Relaxed structures: Tl3Lu on amorphous ZrO2

The learned potential PET-MAD made the oxide and the electrode by melting and quenching. DFT then relaxed the atoms toward forces of 0.1 eV/Å.

A periodic stack of oxide and electrode (Lu11O84Tl31Zr42), relaxed in r2SCAN:
168
Lattice="10.5 0 0 0 10.5 0 0 0 27.0267" pbc="T T T"
Zr 3.508 9.659 0.006
Zr 3.14 2.756 0.136
Zr 0.91 6.13 0.287
Zr 9.193 9.542 0.573
O 7.929 7.799 0.74
Zr 9.852 2.573 0.876
Zr 6.577 1.3 1.04
O 0.041 7.94 1.139
O 4.814 8.355 1.101
O 0.034 0.57 1.228
O 3.249 0.766 1.216
O 5.044 2.965 1.217
O 0.26 4.427 1.151
O 7.799 3.047 1.424
O 7.496 10.058 1.713
Zr 6.524 4.661 1.8
O 4.681 5.881 1.759
O 2.401 2.921 2.078
O 2.396 9.052 2.053
O 1.913 6.278 2.185
Zr 6.96 8.163 2.405
Zr 1.645 0.472 2.51
Zr 3.617 7.448 2.649
O 7.414 6.132 2.875
O 5.757 1.148 2.987
O 10.293 2.629 2.964
Zr 1.144 4.294 3.204
Zr 0.556 7.8 3.159
Zr 4.193 2.654 3.272
O 10.306 5.903 3.55
O 8.687 8.285 3.471
O 5.776 4.044 3.628
O 0.424 9.818 3.691
O 5.295 8.032 3.795
O 8.423 0.876 4.101
O 2.763 1.162 4.073
O 3.047 4.283 4.142
O 2.35 7.629 4.318
Zr 8.665 6.412 4.659
Zr 6.483 0.863 4.938
Zr 9.428 2.556 4.954
O 0.712 3.681 5.117
O 8.424 4.46 5.06
O 4.858 2.263 5.221
Zr 9.414 9.863 5.176
O 10.252 7.818 5.396
Zr 6.267 4.146 5.573
O 7.382 9.492 5.612
O 6.847 6.472 5.72
Zr 5.67 8.173 5.801
O 7.357 2.396 5.936
O 4.962 10.217 5.875
Zr 3.195 0.759 6.014
O 10.082 1.022 6.045
Zr 2.704 4.22 6.184
Zr 2.02 7.752 6.292
O 4.654 4.649 6.541
O 2.011 9.777 6.534
O 3.994 7.699 6.624
O 1.808 5.843 6.879
O 2.63 2.387 7.011
Tl 9.449 8.784 8.767
Tl 1.097 1.571 9.034
Tl 10.365 5.406 9.431
Tl 6.948 0.253 9.513
Tl 8.83 2.767 10.047
Tl 2.283 9.373 10.121
Tl 5.41 4.554 10.577
Tl 7.421 7.481 10.739
Tl 3.917 1.596 10.751
Tl 2.887 6.281 11.154
Lu 0.146 7.598 11.74
Tl 5.368 9.694 12.051
Tl 8.838 10.32 12.073
Tl 0.971 4.134 12.257
Lu 6.596 2.174 12.425
Tl 8.333 4.791 12.353
Tl 1.233 1.07 12.533
Lu 5.404 6.752 12.91
Tl 2.73 8.877 13.318
Tl 4.184 3.949 13.591
Tl 8.52 7.284 14.033
Tl 4.426 1.086 14.528
Lu 2.226 6.213 14.561
Tl 8.851 1.841 14.746
Lu 10.487 9.548 14.761
Lu 6.846 9.686 14.815
Lu 1.849 2.638 15.216
Lu 6.862 4.556 15.204
Tl 10.108 4.714 15.202
Tl 4.962 7.427 15.881
Lu 2.986 9.731 16.468
Tl 4.142 4.564 16.721
Tl 6.288 2.024 16.999
Tl 0.736 7.557 17.016
Tl 8.383 6.732 17.079
Tl 0.375 1.05 17.238
Tl 8.538 9.759 17.547
Tl 8.994 3.508 17.84
Tl 1.458 4.689 17.884
Tl 5.581 9.703 18.119
Lu 6.305 5.358 18.838
O 6.201 3.693 20.083
Zr 10.115 5.578 20.145
Lu 9.815 1.143 20.235
O 7.911 5.876 20.348
O 10.145 7.601 20.317
O 5.177 6.471 20.371
O 1.239 0.132 20.537
O 4.886 1.154 20.822
O 10.269 3.121 20.904
O 1.712 5.773 20.919
O 7.898 1.748 21.048
O 2.772 2.496 21.099
Zr 4.76 3.225 21.346
Zr 8.156 3.856 21.413
Zr 0.62 8.831 21.361
Zr 3.036 0.405 21.517
O 2.753 8.68 21.453
Zr 3.447 6.715 21.562
O 6.677 9.049 21.638
Zr 6.776 6.951 21.667
Zr 6.529 0.505 21.814
Zr 1.427 3.903 21.779
O 9.447 10.022 21.777
O 9.85 5.192 22.335
O 3.584 4.596 22.411
O 6.488 4.952 22.408
O 5.055 7.324 22.795
O 5.683 2.494 23.001
O 4.79 0.016 23.133
O 2.15 0.761 23.223
O 0.365 8.467 23.424
O 8.47 3.214 23.454
O 2.7 6.726 23.46
O 7.64 7.8 23.68
Zr 9.004 9.384 23.667
O 1.209 3.701 23.824
O 7.241 0.183 23.903
Zr 5.603 8.749 23.98
Zr 6.145 4.283 24.292
O 9.913 0.628 24.423
Zr 9.795 4.773 24.448
Zr 2.845 4.888 24.54
O 7.791 5.348 24.664
Zr 4.982 1.355 24.77
Zr 1.917 8.012 24.791
Zr 8.367 1.86 24.942
O 4.771 5.625 24.915
O 3.753 8.943 24.935
Zr 1.325 1.014 25.026
O 4.021 3.165 24.994
O 1.156 6.009 25.174
O 6.526 2.578 25.516
O 8.985 8.876 25.71
O 3.274 1.004 25.801
O 5.94 7.857 25.768
O 9.495 3.273 25.853
Zr 7.849 7.021 25.88
O 1.443 9.733 25.955
O 9.592 6.046 26.227
O 5.502 0.317 26.582
O 1.226 2.322 26.608
O 2.898 4.828 26.713
O 2.69 7.478 26.732
Zr 4.671 6.506 26.815
O 8.435 1.033 26.899
O 6.534 5.57 26.999

A periodic stack of oxide and electrode (Lu11O84Tl31Zr42), relaxed in r2SCAN:
168
Lattice="10.5 0 0 0 10.5 0 0 0 26.5551" pbc="T T T"
O 7.991 7.274 0.012
Zr 6.839 5.571 0.249
Zr 1.808 3.442 0.267
O 2.752 1.569 0.455
Zr 9.082 3.285 1.121
O 0.31 2.212 1.217
O 0.274 4.704 1.202
O 3.173 7.012 1.161
Zr 9.023 8.954 1.218
O 5.661 1.36 1.31
O 0.125 7.379 1.277
Zr 2.088 8.723 1.638
O 0.399 9.878 1.575
O 3.259 3.775 1.828
O 8.389 5.296 1.906
O 5.743 5.505 1.953
O 8.592 0.372 2.083
O 7.31 3.067 2.091
O 3.526 10.11 2.107
Zr 3.824 1.736 2.279
Zr 3.724 5.634 2.637
O 8.399 8.049 2.814
Zr 0.136 0.988 2.864
Zr 10.19 5.992 2.876
Zr 7.101 1.232 3.257
O 6.053 9.832 3.279
O 1.716 5.805 3.421
O 2.065 1.611 3.466
O 9.362 2.404 3.495
Zr 7.06 4.718 3.462
O 2.046 8.74 3.668
O 5.016 1.744 3.936
O 4.025 7.222 3.982
Zr 4.194 9.371 4.096
O 5.005 4.727 4.249
O 9.111 4.87 4.364
Zr 7.326 8.689 4.446
O 10.264 7.13 4.521
O 7.127 2.981 4.707
O 8.035 0.084 4.792
O 7.068 6.427 4.763
O 0.222 0.525 4.942
Zr 1.702 7.304 5.064
O 5.545 8.507 5.498
O 3.402 10.479 5.511
Zr 2.024 1.375 5.571
Zr 9.141 2.809 5.589
Zr 5.236 2.998 5.722
Zr 5.102 6.448 5.688
O 3.211 3.024 5.987
O 0.608 3.13 5.955
Zr 9.005 6.215 6.032
O 8.577 8.29 6.064
O 3.031 6.13 6.168
Zr 9.726 9.948 6.375
O 0.963 8.627 6.487
O 8.477 4.361 6.83
Zr 1.892 4.458 6.819
O 5.441 4.749 6.761
O 0.458 5.992 6.85
O 8.878 1.32 6.974
O 6.206 2.338 7.347
Lu 6.884 4.36 8.247
Lu 1.162 7.59 8.363
Tl 6.66 7.673 8.428
Lu 7.391 1.003 8.479
Tl 1.412 0.467 8.735
Tl 3.817 6.184 9.333
Tl 9.259 9.085 9.431
Tl 2.389 3.381 9.487
Tl 3.814 9.305 9.784
Tl 4.84 1.62 10.554
Tl 8.652 6.21 10.629
Tl 8.14 2.992 10.665
Tl 1.226 6.011 11.244
Lu 6.402 8.652 11.356
Tl 5.82 5.031 11.55
Lu 1.097 9.155 11.559
Tl 0.824 1.754 11.719
Tl 8.594 0.315 11.865
Lu 3.132 3.649 12.457
Tl 3.813 7.458 12.694
Lu 9.683 4.295 12.888
Tl 3.531 0.367 13.117
Lu 6.387 2.252 13.23
Tl 9.225 7.975 13.238
Lu 6.471 6.55 14.234
Tl 6.347 9.726 14.23
Tl 1.626 5.547 14.455
Tl 1.611 8.807 14.683
Tl 9.941 1.522 14.77
Tl 4.471 4.323 15.228
Tl 7.78 3.866 15.394
Tl 9.342 6.273 15.906
Tl 3.816 1.579 16.125
Tl 6.948 1.077 16.573
Tl 8.959 9.141 16.668
Tl 0.637 4.003 17.013
Tl 2.97 6.575 16.983
Lu 4.725 9.21 17.029
Tl 6.18 6.131 17.392
Tl 1.736 10.018 17.524
Tl 9.816 1.33 18.31
Lu 7.308 3.431 18.486
O 4.936 9.286 19.112
O 0.559 5.072 19.498
O 8.579 9.062 19.805
O 3.368 4.297 19.89
O 1.498 7.977 19.886
O 5.936 2.994 20.052
Zr 2.302 5.972 20.055
O 8.443 3.885 20.262
Zr 6.624 9.155 20.289
Zr 3.148 9.246 20.442
Zr 10.317 8.82 20.704
O 2.912 1.018 20.794
Zr 4.004 2.758 20.816
O 3.72 7.228 21.07
Zr 10.125 4.77 21.154
O 6.591 7.477 21.244
O 10.157 0.624 21.282
O 9.74 6.806 21.356
O 7.085 0.226 21.564
Zr 7.065 3.546 21.739
O 4.796 9.536 21.7
O 1.569 5.422 21.88
O 1.565 9.557 21.959
Zr 1.442 1.3 22.381
O 5.634 4.822 22.412
O 5.388 2.289 22.463
Zr 5.14 6.906 22.51
O 2.859 3.053 22.585
O 0.217 3.227 22.592
O 8.416 4.845 22.748
O 9.57 8.9 22.724
Zr 8.849 0.383 22.778
Zr 5.541 0.316 22.991
O 8.054 2.288 23.127
Zr 9.008 6.946 23.254
Zr 1.798 4.622 23.748
O 7.141 7.173 23.831
O 2.73 0.325 23.864
O 0.079 0.617 23.877
O 2.089 7.464 23.862
O 3.823 5.581 23.963
Zr 1.11 9.096 24.019
Zr 4.786 3.64 24.145
O 10.335 5.528 24.074
O 4.749 8.205 24.075
O 7.096 10.228 24.116
Zr 9.248 3.534 24.29
O 5.133 1.522 24.872
O 10.117 7.92 25.011
O 0.548 3.354 25.19
O 3.087 3.458 25.179
Zr 3.41 7.081 25.428
Zr 6.549 8.404 25.378
O 6.124 4.185 25.459
Zr 3.522 0.299 25.705
O 1.827 5.639 25.814
O 8.352 2.252 25.993
O 8.77 4.755 25.99
O 2.35 9.038 25.972
Zr 10.348 6.161 26.136
O 5.397 6.848 26.145
O 5.193 9.805 26.11
Zr 6.706 1.006 26.212
O 7.733 9.788 26.462

A periodic stack of oxide and electrode (Lu11O84Tl31Zr42), relaxed in r2SCAN:
168
Lattice="10.5 0 0 0 10.5 0 0 0 27.4129" pbc="T T T"
O 2.542 1.955 0.002
Zr 3.85 3.654 0.237
Zr 7.428 9.075 0.184
Zr 7.342 1.751 0.378
O 9.021 3.142 0.425
O 5.526 4.901 0.402
O 5.161 1.931 0.482
O 1.585 7.514 0.48
O 0.486 0.602 0.827
O 2.413 4.96 0.786
O 2.716 9.889 0.861
O 9.455 8.431 0.999
O 8.428 0.223 1.119
O 5.902 10.198 1.186
O 7.863 5.396 1.727
Zr 5.868 6.467 1.675
O 4.44 7.893 1.723
O 0.811 2.958 1.828
Zr 2.191 1.325 2.048
O 7.171 2.653 2.199
O 10.368 5.395 2.235
O 7.088 8.099 2.215
O 3.542 3.125 2.307
Zr 2.208 8.337 2.263
Zr 9.941 10.105 2.437
Zr 9.102 6.971 2.49
Zr 9.182 3.526 2.658
O 3.986 0.49 2.936
Zr 5.382 2.021 2.897
Zr 1.826 4.508 2.953
Zr 5.359 9.265 3.099
O 1.485 10.218 3.127
O 2.376 6.454 3.195
O 0.224 8.11 3.288
O 9.696 1.635 3.487
O 5.718 5.99 3.585
O 6.406 0.44 3.816
O 3.564 8.663 4.058
O 8.933 9.61 4.197
O 2.055 1.968 4.282
O 0.173 4.006 4.272
O 8.148 3.917 4.387
O 8.606 6.803 4.532
O 5.304 3.02 4.573
O 2.758 4.614 4.887
O 6.221 8.634 4.961
Zr 2.546 10.311 4.987
Zr 0.22 2.082 5.245
Zr 2.724 6.736 5.194
Zr 6.311 6.631 5.321
Zr 10.309 8.453 5.404
Zr 7.497 10.186 5.414
O 0.513 0.115 5.647
Zr 9.428 5.138 5.616
O 0.508 6.456 5.651
Zr 3.496 2.928 5.927
O 1.851 8.528 5.869
O 3.798 0.891 6.019
Zr 6.777 3.266 5.98
O 4.491 6.607 6.074
O 7.521 1.458 6.286
O 7.396 5.245 6.423
O 9.642 3.32 6.693
O 8.727 8.961 6.715
O 1.704 2.696 6.91
O 5.082 3.416 7.05
Lu 0.355 3.225 8.406
Lu 8.817 8.913 8.803
Tl 0.119 6.28 8.934
Tl 4.114 0.946 9.022
Tl 1.537 9.143 9.247
Tl 3.36 6.405 9.299
Tl 5.735 8.97 9.845
Tl 5.371 3.995 9.941
Tl 8.657 1.234 10.132
Tl 7.738 6.441 10.5
Tl 1.208 1.311 11.299
Tl 10.037 4.13 11.399
Tl 9.938 9.025 11.72
Tl 5.768 1.378 12.085
Tl 4.831 6.622 12.108
Lu 3.413 9.536 12.102
Lu 1.21 6.6 12.36
Tl 3.113 4.008 12.502
Lu 7.069 4.25 12.587
Lu 7.064 8.971 12.686
Tl 8.756 1.487 13.37
Tl 8.89 6.496 13.8
Tl 2.546 1.408 14.278
Lu 0.348 3.72 14.397
Lu 0.479 9.674 14.498
Tl 3.135 7.649 14.571
Lu 5.275 2.785 15.028
Tl 5.127 10.107 14.989
Lu 5.915 6.455 15.35
Tl 2.996 4.758 15.625
Tl 8.041 9.11 15.686
Tl 8.05 4.211 15.967
Tl 0.536 6.513 16.185
Tl 9.721 1.616 16.515
Tl 2.797 9.935 16.968
Tl 6.626 1.297 17.424
Tl 10.275 9.333 17.79
Tl 5.43 4.567 17.878
Tl 5.308 8.335 18.023
Tl 8.044 6.834 18.244
Lu 2.055 7.69 19.126
Tl 7.632 9.928 19.551
O 1.401 5.981 20.214
O 3.831 7.198 20.489
O 3.753 3.808 20.608
O 2.063 9.199 20.642
O 4.413 0.668 20.697
O 6.681 2.913 20.967
O 9.833 7.862 21.127
Zr 4.208 9.231 21.068
O 0.319 1.187 21.284
Zr 3.099 5.527 21.342
Zr 4.796 2.402 21.472
O 9.57 4.334 21.558
Zr 0.289 9.701 21.556
Zr 0.11 6.126 21.843
O 5.941 8.801 22.095
Zr 7.673 3.911 22.246
O 6.955 5.961 22.223
Zr 7.907 8.086 22.155
Zr 0.146 2.726 22.433
O 1.478 4.431 22.555
O 1.786 7.022 22.648
O 8.972 9.676 22.986
O 4.011 5.153 23.147
O 3.73 9.676 23.113
O 3.91 2.181 23.319
O 8.866 2.415 23.317
O 9.326 6.699 23.374
O 1.201 9.748 23.355
O 6.155 3.734 23.562
O 6.577 0.696 23.734
Zr 5.816 6.008 23.878
O 1.428 2.219 23.955
Zr 2.583 0.547 24.15
O 7.09 7.961 24.165
Zr 2.621 4.022 24.322
O 4.424 7.518 24.309
Zr 5.498 9.35 24.262
Zr 2.316 7.867 24.355
Zr 8.583 0.404 24.595
Zr 5.715 2.235 24.872
O 7.329 5.569 25.138
O 2.435 5.94 25.226
O 4.399 0.636 25.297
Zr 8.84 7.18 25.267
O 0.515 7.604 25.527
O 4.147 3.527 25.606
O 10.043 1.174 25.748
O 2.383 9.606 25.676
O 8.859 9.153 25.913
O 1.189 3.879 25.969
O 7.131 0.534 26.146
O 6.982 3.136 26.215
O 5.497 9.014 26.331
O 9.559 5.675 26.561
Zr 1.116 5.87 26.78
Zr 0.396 2.377 27.12
Zr 7.683 4.897 27.075
O 7.291 7.067 27.187
Zr 0.702 9.23 27.166
Zr 4.35 10.415 27.249

A periodic stack of oxide and electrode (Lu11O84Tl31Zr42), relaxed in r2SCAN:
168
Lattice="10.5 0 0 0 10.5 0 0 0 26.4318" pbc="T T T"
Zr 0.566 7.163 0.022
O 6.232 3.862 0.077
Zr 7.368 8.693 0.11
Zr 3.742 9.563 0.108
O 8.254 0.023 0.201
Zr 7.856 5.341 0.192
O 8.788 3.145 0.266
Zr 6.996 1.891 0.354
Zr 4.344 5.935 0.518
O 2.342 6.083 0.678
O 0.051 1.32 1.027
O 8.463 7.282 1.175
O 0.733 3.788 1.322
O 4.004 7.948 1.336
O 2.753 0.211 1.356
O 0.184 9.088 1.368
O 5.431 1.48 1.647
O 3.632 4.175 1.751
O 6.301 9.076 1.949
O 0.384 6.553 2.031
O 8.193 4.69 2.124
O 5.653 6.101 2.14
O 7.851 1.795 2.276
Zr 9.5 3.002 2.324
Zr 1.121 0.245 2.517
Zr 1.808 5.098 2.516
Zr 4.123 2.471 2.832
Zr 9.667 7.873 3.024
Zr 6.881 0.188 3.136
Zr 4.945 7.901 3.171
O 8.696 9.69 3.316
O 2.415 1.587 3.565
O 10.326 1.553 3.632
Zr 6.9 5.218 3.563
O 0.087 4.188 3.733
O 3.069 6.561 3.71
O 5.382 3.763 3.994
O 8.193 6.786 4.092
O 0.683 9.325 4.067
O 5.259 1.169 4.203
O 2.688 4.044 4.313
O 3.55 9.067 4.271
O 6.143 9.146 4.499
O 0.295 6.836 4.705
O 7.981 3.966 4.791
O 5.617 6.513 4.755
O 7.752 1.068 4.962
Zr 1.091 2.686 5.01
Zr 2.061 7.869 5.029
Zr 9.498 0.064 5.156
Zr 4.062 5.157 5.318
Zr 9.599 5.252 5.411
Zr 6.38 2.51 5.58
Zr 4.71 10.211 5.758
Zr 7.164 7.794 5.967
O 0.375 1.137 6.088
O 8.713 8.958 6.078
O 0.287 4.04 6.322
O 3.152 6.634 6.386
O 5.471 4.245 6.555
O 8.11 6.001 6.643
O 5.353 1.289 6.765
O 5.465 8.729 6.892
Tl 2.655 2.533 7.807
Lu 6.737 5.143 7.997
Tl 2.392 9.982 8.025
Lu 4.188 7.546 8.078
Tl 0.318 7.546 8.421
Tl 7.93 2.408 8.525
Tl 9.871 0.075 8.974
Tl 7.7 8.014 9.32
Tl 2.319 5.048 9.594
Tl 10.333 3.043 10.426
Tl 5.267 6.116 10.686
Tl 4.664 9.552 10.66
Lu 2.022 0.924 10.794
Tl 7.422 0.488 11.046
Tl 9.805 6.167 11.136
Lu 7.346 3.915 11.44
Lu 2.373 7.415 11.439
Tl 3.881 3.321 11.596
Tl 10.114 9.45 12.017
Lu 7.386 7.745 12.403
Lu 5.239 1.13 13.129
Lu 1.1 4.114 13.073
Tl 9.149 2.042 13.434
Tl 2.507 9.935 13.386
Lu 4.838 5.262 13.726
Tl 8.885 5.402 14.103
Tl 4.85 8.316 14.212
Tl 2.112 6.672 14.349
Tl 7.641 9.976 14.531
Lu 10.154 8.229 14.923
Tl 3.138 2.651 15.044
Tl 6.675 3.24 15.195
Tl 0.724 0.782 15.454
Tl 6.774 6.576 15.939
Tl 5.005 0.487 16.201
Tl 0.102 3.619 16.33
Tl 3.682 5.6 16.795
Tl 2.503 8.993 16.794
Tl 8.319 1.356 17.004
Tl 0.575 6.416 17.412
Tl 8.62 8.631 17.585
Lu 5.566 8.582 18.221
O 5.673 7.064 19.691
O 0.657 9.846 19.805
O 7.376 2.034 19.931
O 0.746 2.882 19.881
O 8.05 5.437 19.994
O 5.783 9.877 19.979
O 3.134 1.163 20.201
O 0.433 6.497 20.243
Zr 7.697 0.099 20.416
O 3.212 8.065 20.389
O 5.104 4.171 20.496
Zr 7.145 3.775 20.729
Zr 0.966 1.118 20.755
Zr 7.461 7.078 20.799
Zr 1.156 8.291 20.829
Zr 0.436 4.599 20.859
Zr 4.22 6.244 20.862
O 2.615 4.742 21.143
Zr 3.666 2.87 21.226
O 8.508 8.823 21.242
Zr 4.064 10.021 21.16
O 9.509 1 21.411
O 9.099 3.87 21.814
O 5.91 6.357 22.12
O 2.206 9.808 22.075
O 1.866 2.211 22.319
O 7.131 0.327 22.41
O 4.442 1.17 22.426
O 6.773 3.148 22.615
O 8.507 6.744 22.71
O 0.654 5.081 22.828
O 3.417 6.817 22.764
O 0.436 8.279 22.804
O 4.859 9.028 22.829
Zr 8.559 1.846 23.069
O 3.954 3.625 23.143
Zr 8.982 8.787 23.305
Zr 9.235 5.103 23.638
Zr 2.502 5.155 23.666
Zr 2.421 8.512 23.836
Zr 5.647 0.202 23.982
Zr 5.515 7.227 24.023
O 9.418 0.149 24.056
Zr 2.807 1.822 24.125
O 9.661 3.091 24.227
O 7.022 8.71 24.292
Zr 5.741 3.643 24.376
O 7.407 4.969 24.54
O 3.405 10.349 24.559
O 7.114 1.734 24.69
O 1.632 6.678 24.692
O 4.522 5.358 24.88
O 4.679 1.994 25.017
O 2.033 3.627 25.001
O 1.105 1.225 25.154
O 4.001 7.9 25.158
O 9.469 8.364 25.379
O 9.775 5.552 25.678
O 1.567 8.987 25.697
Zr 0.313 2.959 25.936
O 6.328 6.848 26.046
O 5.65 10.086 25.988
Zr 10.283 10.271 25.993

A periodic stack of oxide and electrode (Lu11O84Tl31Zr42), relaxed in r2SCAN:
168
Lattice="10.5 0 0 0 10.5 0 0 0 26.5819" pbc="T T T"
Zr 1.938 2.424 0.025
Zr 1.905 8.015 0.194
O 0.366 9.195 0.183
Zr 9.583 0.281 0.333
O 3.27 3.943 0.569
Zr 7.319 2.862 0.734
Zr 9.748 5.501 0.655
O 5.875 9.762 0.907
O 3.278 1.094 0.971
O 3.616 6.421 1.042
O 0.731 3.849 1.147
O 0.938 6.468 1.154
O 6.195 7.091 1.361
O 0.686 1.282 1.516
O 2.953 8.987 1.598
O 5.858 4.336 1.675
O 8.561 1.462 1.817
O 8.607 4.196 1.782
O 8.53 9.401 1.754
O 6.062 1.77 1.959
Zr 2.277 5.07 2.077
O 8.985 6.704 2.172
Zr 4.443 7.771 2.453
Zr 6.995 0.005 2.581
Zr 2.319 0.321 2.605
Zr 7.207 5.816 2.728
Zr 10.155 2.641 2.881
Zr 5.296 3.068 3.405
Zr 9.374 8.312 3.424
O 3.461 4.114 3.473
O 2.82 6.732 3.489
O 5.714 9.117 3.57
O 0.565 9.574 3.65
O 3.842 1.493 3.697
O 0.562 4.358 3.684
O 5.391 6.425 3.751
O 1.359 1.701 3.941
O 7.038 4.151 4.04
O 3.134 9.592 4.018
O 7.813 7.091 4.329
O 6.261 1.218 4.407
O 8.27 9.764 4.377
O 9.254 1.758 4.451
O 0.113 7.139 4.691
Zr 1.923 8.207 5.027
Zr 4.581 0.016 5.106
Zr 3.861 5.781 5.221
Zr 2.751 2.669 5.306
Zr 6.203 7.823 5.338
Zr 0.311 0.558 5.455
O 4.9 3.608 5.466
Zr 0.419 5.307 5.511
O 4.116 7.936 5.575
Zr 7.679 0.686 5.821
O 2.342 4.547 5.9
Zr 6.968 4.282 6.071
O 9.095 4.508 6.193
O 6.224 9.745 6.246
O 3.559 1.144 6.313
O 5.894 6.046 6.288
O 1.292 9.553 6.322
O 0.924 2.302 6.391
O 7.45 2.468 6.835
O 9.382 0.637 6.898
Lu 9.593 2.785 7.543
Tl 0.816 5.784 8.548
Tl 3.74 7.181 9.048
Tl 1.689 10.105 9.17
Tl 7.242 5.118 9.307
Tl 9.135 7.997 9.373
Tl 6.323 9.141 9.769
Tl 3.872 1.881 9.886
Tl 9.806 0.349 10.895
Tl 9.399 3.413 10.924
Tl 1.871 4.278 10.965
Tl 1.207 7.503 11.081
Tl 6.72 1.69 11.429
Tl 5.688 6.396 11.611
Lu 3.877 9.295 11.817
Tl 8.921 6.535 12.442
Tl 4.401 3.677 12.516
Tl 7.391 9.46 12.738
Tl 2.005 1.33 12.814
Lu 7.389 4.072 13.307
Tl 2.784 6.336 13.53
Lu 0.07 9.107 13.457
Lu 0.408 4.038 13.764
Tl 9.172 1.447 13.986
Lu 5.188 1.07 14.285
Lu 5.64 7.57 14.375
Tl 2.933 9.37 14.836
Tl 2.925 3.211 15.397
Tl 8.347 8.29 15.707
Tl 5.601 4.515 15.822
Tl 0.694 6.393 15.861
Tl 8.614 4.655 16.315
Tl 0.413 9.352 16.72
Tl 3.682 6.759 16.765
Tl 5.391 9.575 16.826
Tl 8.807 1.11 17.209
Lu 2.773 0.807 17.346
Tl 0.604 3.188 17.348
Tl 5.813 2.001 17.558
Lu 6.512 6.894 17.823
Lu 3.55 4.15 18.609
Lu 1.32 7.196 18.934
O 2.684 0.329 19.375
O 2.089 5.214 19.842
O 3.241 7.56 19.927
O 6.646 6.969 19.974
O 4.754 4.824 20.304
O 10.297 6.401 20.273
O 8.553 4.166 20.441
O 1.019 8.847 20.413
O 7.357 1.154 20.539
Zr 0.214 4.33 20.456
O 10.3 2.156 20.588
Zr 1.768 1.621 20.746
Zr 3.071 9.371 20.749
Zr 6.746 4.978 20.821
O 5.118 9.627 20.798
Zr 3.391 6.02 21.304
O 3.686 1.952 21.463
Zr 8.507 2.36 21.487
Zr 5.631 0.998 21.559
Zr 10.428 7.83 21.726
Zr 6.52 8.15 21.721
O 8.535 8.572 21.757
O 6.468 3.155 21.969
O 1.775 6.885 22.331
O 7.083 6.041 22.433
O 4.679 7.308 22.434
O 0.185 4.11 22.493
O 2.888 4.633 22.734
O 6.69 10.081 22.675
O 1.532 1.621 22.878
O 3.034 9.481 22.862
O 8.907 1.334 23.263
Zr 3.317 2.746 23.423
O 9.96 6.623 23.404
O 0.042 9.409 23.356
O 5.144 1.606 23.502
O 8.281 3.844 23.635
Zr 8.471 9.763 23.584
Zr 1.217 5.478 23.802
Zr 1.63 10.448 24.048
O 7.444 7.939 24.088
Zr 6.417 3.069 24.216
Zr 8.297 5.944 24.231
Zr 3.954 8.017 24.23
Zr 10.034 2.843 24.37
O 4.657 4.006 24.627
O 1.596 3.535 24.792
O 2.376 6.811 25.036
O 5.336 9.344 25.008
O 3.117 1.447 25.066
O 10.03 4.907 25.245
O 0.483 1.139 25.423
O 5.277 6.846 25.415
O 2.826 9.372 25.441
O 8.235 9.89 25.628
O 6.88 4.416 25.831
O 6.123 1.819 25.893
O 8.846 2.322 25.997
Zr 4.689 0.411 26.102
O 8.353 6.723 26.163
Zr 6.833 8.247 26.176
Zr 4.917 5.118 26.452
